Relaxed structures from a DFT study of O3 adsorbed on fluorinated bixbyite Y2O3(111), with 3.1 bridging F per nm²

They can include metastable forms and reference structures, such as a clean host or a free molecule. Learned potentials proposed many of the starting structures, and made any amorphous part.

A slab (F12O69Y48), relaxed in r2SCAN+rVV10 with the first 43 atoms held:
129
Lattice="14.9658 0 0 -7.4829 12.9608 0 0 0 26" pbc="T T F"
F 4.047 0.017 5.001
F 12.923 3.493 5
F 5.474 9.456 5.006
F 0.049 6.609 5.212
F -1.782 9.61 5.212
F 1.732 9.696 5.212
O 3.622 6.319 5.573
O -3.82 6.661 5.574
O 0.197 12.935 5.573
O 10.936 0.109 5.799
O 9.258 3.16 5.781
O 2.113 3.43 5.799
O 5.593 3.358 5.781
O 7.597 6.435 5.781
O 9.4 9.412 5.8
Y -1.974 5.538 6.064
Y 3.67 8.479 6.064
Y -1.698 11.896 6.064
Y 3.773 2.04 6.223
Y 7.346 2.067 6.154
Y 11.31 2.242 6.223
Y 9.499 5.325 6.154
Y 5.602 5.561 6.154
Y 7.366 8.671 6.223
Y 0 8.637 6.348
Y 1.764 5.469 6.401
Y -3.626 8.694 6.401
Y 1.86 11.75 6.401
Y 0.272 2.369 6.498
Y -5.563 11.536 6.499
Y 5.291 12.004 6.497
O 1.866 0.789 6.745
O 13.347 1.215 6.743
O 7.237 10.947 6.746
O 5.519 0.789 7.097
O 11.52 4.381 7.097
O -0.263 4.499 7.071
O 5.409 7.783 7.095
O 3.713 10.479 7.072
O -3.451 10.934 7.072
O -1.658 7.551 7.281
O 1.77 7.746 7.28
O -0.112 10.617 7.281
O 7.582 2.318 8.296
O 5.701 5.233 8.297
O 9.163 5.402 8.296
O 11.045 1.948 8.459
O 3.652 2.418 8.458
O 7.753 8.586 8.458
O 2.04 5.147 8.615
O -4.044 8.621 8.615
O 2.007 12.147 8.616
O 0.252 2.147 8.722
O -5.75 11.668 8.723
O 5.494 12.099 8.722
Y 2.118 0.931 9.099
Y 13.1 1.364 9.098
Y 7.231 10.66 9.092
Y 5.639 1.328 9.188
Y 10.993 4.211 9.188
Y 5.826 7.41 9.186
Y 0.006 4.331 9.312
Y 7.485 4.315 9.346
Y -3.736 10.789 9.306
Y 3.724 10.793 9.31
Y 9.15 1.228 9.45
Y 3.977 4.413 9.445
Y 9.327 7.304 9.45
Y 1.876 7.273 9.504
Y -2.122 7.697 9.509
Y 0.247 10.944 9.506
O -0.243 6.502 9.886
O 1.974 9.495 9.882
O -1.736 9.926 9.883
O 4.029 0.007 9.997
O 12.945 3.483 9.997
O 5.48 9.464 9.998
O 7.218 0.067 10.165
O 11.296 6.212 10.164
O 3.941 6.674 10.172
O 5.793 3.217 10.37
O 9.279 3.402 10.371
O 7.378 6.329 10.371
O 13.195 0.877 11.33
O 1.65 1.094 11.331
O 7.595 10.981 11.334
O 9.572 0.859 11.534
O 0.278 4.163 11.548
O 3.448 4.232 11.531
O 9.432 7.85 11.536
O -4.018 10.637 11.537
O 3.742 11.102 11.55
O 1.68 7.388 11.8
O -1.897 7.835 11.812
O 0.24 10.675 11.812
Y -0.278 6.301 12.143
Y -1.903 10.04 12.118
Y -1.75 3.168 12.202
Y 2.147 9.599 12.152
Y 5.64 9.877 12.188
Y -3.858 12.888 12.205
Y 0.002 0.005 12.263
Y 3.664 6.338 12.4
Y -3.781 6.604 12.4
Y 0.128 12.925 12.399
Y 9.371 3.07 12.521
Y 5.469 3.291 12.522
Y 7.623 6.571 12.52
Y 11.305 0.153 12.555
Y 1.967 3.084 12.557
Y 9.185 9.705 12.56
O -2.109 5.209 12.798
O 4.057 8.508 12.804
O -1.914 12.172 12.803
O 7.375 2.192 12.882
O 9.375 5.278 12.88
O 5.709 5.461 12.882
O 7.274 8.679 13.049
O 3.811 1.955 13.058
O 11.366 2.314 13.058
F -0.049 2.031 13.403
F 5.753 11.899 13.399
F -5.695 11.985 13.396
F 2.06 5.149 13.628
F -4.041 8.623 13.618
F 2.003 12.129 13.603
O 0.217 8.081 13.898
O 2.22 8.688 14.52
O 1.218 7.909 14.733

A slab (F12O69Y48), relaxed in r2SCAN+rVV10 with the first 43 atoms held:
129
Lattice="14.9658 0 0 -7.4829 12.9608 0 0 0 26" pbc="T T F"
F 4.047 0.017 5.001
F 12.923 3.493 5
F 5.474 9.456 5.006
F 0.049 6.609 5.212
F -1.782 9.61 5.212
F 1.732 9.696 5.212
O 3.622 6.319 5.573
O -3.82 6.661 5.574
O 0.197 12.935 5.573
O 10.936 0.109 5.799
O 9.258 3.16 5.781
O 2.113 3.43 5.799
O 5.593 3.358 5.781
O 7.597 6.435 5.781
O 9.4 9.412 5.8
Y -1.974 5.538 6.064
Y 3.67 8.479 6.064
Y -1.698 11.896 6.064
Y 3.773 2.04 6.223
Y 7.346 2.067 6.154
Y 11.31 2.242 6.223
Y 9.499 5.325 6.154
Y 5.602 5.561 6.154
Y 7.366 8.671 6.223
Y 0 8.637 6.348
Y 1.764 5.469 6.401
Y -3.626 8.694 6.401
Y 1.86 11.75 6.401
Y 0.272 2.369 6.498
Y -5.563 11.536 6.499
Y 5.291 12.004 6.497
O 1.866 0.789 6.745
O 13.347 1.215 6.743
O 7.237 10.947 6.746
O 5.519 0.789 7.097
O 11.52 4.381 7.097
O -0.263 4.499 7.071
O 5.409 7.783 7.095
O 3.713 10.479 7.072
O -3.451 10.934 7.072
O -1.658 7.551 7.281
O 1.77 7.746 7.28
O -0.112 10.617 7.281
O 7.581 2.318 8.298
O 5.703 5.231 8.296
O 9.165 5.405 8.296
O 11.043 1.949 8.458
O 3.651 2.418 8.459
O 7.753 8.587 8.459
O 2.036 5.143 8.614
O -4.042 8.623 8.616
O 2.002 12.15 8.616
O 0.251 2.142 8.722
O -5.745 11.665 8.723
O 5.493 12.101 8.722
Y 2.116 0.929 9.092
Y 13.098 1.363 9.098
Y 7.231 10.659 9.098
Y 5.634 1.337 9.187
Y 10.994 4.215 9.187
Y 5.82 7.412 9.187
Y 0.005 4.325 9.305
Y 7.484 4.321 9.346
Y -3.728 10.786 9.31
Y 3.725 10.797 9.313
Y 9.153 1.234 9.444
Y 3.975 4.421 9.449
Y 9.325 7.307 9.45
Y 1.876 7.27 9.507
Y -2.119 7.699 9.506
Y 0.244 10.944 9.505
O -0.248 6.49 9.882
O 1.97 9.495 9.886
O -1.729 9.919 9.884
O 4.028 0.01 9.999
O 12.943 3.481 9.996
O 5.474 9.466 9.998
O 7.213 0.071 10.175
O 11.297 6.214 10.165
O 3.936 6.672 10.163
O 5.793 3.222 10.371
O 9.281 3.406 10.37
O 7.378 6.332 10.371
O 13.191 0.878 11.33
O 1.656 1.083 11.334
O 7.606 10.985 11.33
O 9.574 0.868 11.531
O 0.278 4.157 11.536
O 3.449 4.239 11.537
O 9.434 7.856 11.535
O -4.006 10.648 11.55
O 3.733 11.116 11.55
O 1.645 7.393 11.81
O -1.882 7.827 11.813
O 0.243 10.718 11.805
Y -0.261 6.287 12.118
Y 2.163 9.561 12.14
Y -1.752 3.171 12.203
Y 5.611 9.857 12.203
Y -1.908 10.016 12.153
Y -3.893 12.903 12.188
Y 7.474 12.957 12.262
Y 7.643 0.002 12.402
Y 3.652 6.38 12.399
Y -3.775 6.606 12.399
Y 9.379 3.087 12.522
Y 5.461 3.313 12.519
Y 7.62 6.578 12.521
Y 11.307 0.158 12.558
Y 1.965 3.097 12.558
Y 9.178 9.71 12.554
O -2.103 5.212 12.803
O 4.024 8.524 12.798
O -1.917 12.217 12.805
O 7.379 2.211 12.883
O 9.378 5.288 12.883
O 5.705 5.476 12.881
O 3.809 1.957 13.05
O 11.365 2.32 13.058
O 7.277 8.682 13.059
F -0.051 2.032 13.396
F 5.746 11.899 13.402
F -5.701 11.991 13.399
F 2.027 5.146 13.615
F -4.019 8.632 13.599
F 1.989 12.185 13.637
O 0.383 9.1 13.901
O -1.147 10.532 14.515
O 0.029 10.055 14.731

A slab (F12O69Y48), relaxed in r2SCAN+rVV10 with the first 43 atoms held:
129
Lattice="14.9658 0 0 -7.4829 12.9608 0 0 0 26" pbc="T T F"
F 4.047 0.017 5.001
F 12.923 3.493 5
F 5.474 9.456 5.006
F 0.049 6.609 5.212
F -1.782 9.61 5.212
F 1.732 9.696 5.212
O 3.622 6.319 5.573
O -3.82 6.661 5.574
O 0.197 12.935 5.573
O 10.936 0.109 5.799
O 9.258 3.16 5.781
O 2.113 3.43 5.799
O 5.593 3.358 5.781
O 7.597 6.435 5.781
O 9.4 9.412 5.8
Y -1.974 5.538 6.064
Y 3.67 8.479 6.064
Y -1.698 11.896 6.064
Y 3.773 2.04 6.223
Y 7.346 2.067 6.154
Y 11.31 2.242 6.223
Y 9.499 5.325 6.154
Y 5.602 5.561 6.154
Y 7.366 8.671 6.223
Y 0 8.637 6.348
Y 1.764 5.469 6.401
Y -3.626 8.694 6.401
Y 1.86 11.75 6.401
Y 0.272 2.369 6.498
Y -5.563 11.536 6.499
Y 5.291 12.004 6.497
O 1.866 0.789 6.745
O 13.347 1.215 6.743
O 7.237 10.947 6.746
O 5.519 0.789 7.097
O 11.52 4.381 7.097
O -0.263 4.499 7.071
O 5.409 7.783 7.095
O 3.713 10.479 7.072
O -3.451 10.934 7.072
O -1.658 7.551 7.281
O 1.77 7.746 7.28
O -0.112 10.617 7.281
O 7.581 2.318 8.298
O 5.703 5.231 8.296
O 9.164 5.404 8.296
O 11.043 1.949 8.458
O 3.651 2.418 8.459
O 7.753 8.587 8.459
O 2.036 5.144 8.614
O -4.043 8.623 8.616
O 2.003 12.151 8.616
O 0.251 2.142 8.722
O -5.745 11.665 8.723
O 5.494 12.101 8.722
Y 2.116 0.929 9.092
Y 13.098 1.363 9.098
Y 7.231 10.659 9.099
Y 5.634 1.337 9.187
Y 10.994 4.215 9.187
Y 5.82 7.411 9.186
Y 0.005 4.326 9.305
Y 7.484 4.321 9.346
Y -3.728 10.786 9.31
Y 3.725 10.797 9.313
Y 9.153 1.234 9.444
Y 3.974 4.421 9.449
Y 9.325 7.307 9.45
Y 1.876 7.27 9.507
Y -2.12 7.699 9.506
Y 0.244 10.945 9.505
O -0.248 6.49 9.882
O 1.97 9.495 9.886
O -1.729 9.919 9.884
O 4.028 0.01 9.999
O 12.943 3.482 9.996
O 5.474 9.466 9.998
O 7.213 0.072 10.174
O 11.297 6.214 10.164
O 3.936 6.673 10.163
O 5.793 3.222 10.371
O 9.281 3.406 10.37
O 7.378 6.332 10.371
O 13.191 0.879 11.33
O 1.656 1.083 11.334
O 7.606 10.985 11.33
O 9.574 0.868 11.531
O 0.278 4.158 11.536
O 3.449 4.239 11.536
O 9.433 7.856 11.534
O 3.734 11.117 11.549
O -4.005 10.647 11.55
O 1.644 7.394 11.811
O -1.884 7.827 11.812
O 0.243 10.718 11.803
Y -0.263 6.288 12.117
Y 2.162 9.563 12.141
Y -1.752 3.172 12.203
Y 5.611 9.857 12.203
Y -1.907 10.016 12.152
Y -3.894 12.903 12.189
Y 7.474 12.957 12.262
Y 7.644 0.002 12.401
Y 3.652 6.38 12.399
Y -3.776 6.606 12.399
Y 9.379 3.087 12.521
Y 5.461 3.313 12.519
Y 7.619 6.578 12.521
Y 11.308 0.158 12.557
Y 1.966 3.097 12.559
Y 9.177 9.71 12.554
O -2.104 5.213 12.803
O 4.024 8.524 12.798
O -1.916 12.217 12.806
O 7.379 2.211 12.883
O 9.378 5.288 12.883
O 5.705 5.476 12.88
O 3.81 1.956 13.05
O 11.365 2.32 13.058
O 7.276 8.683 13.058
F -0.051 2.033 13.396
F 5.746 11.9 13.402
F -5.701 11.99 13.399
F 2.033 5.145 13.618
F -4.022 8.63 13.6
F 1.991 12.181 13.634
O 0.373 9.103 13.898
O -1.153 10.539 14.514
O 0.024 10.059 14.729
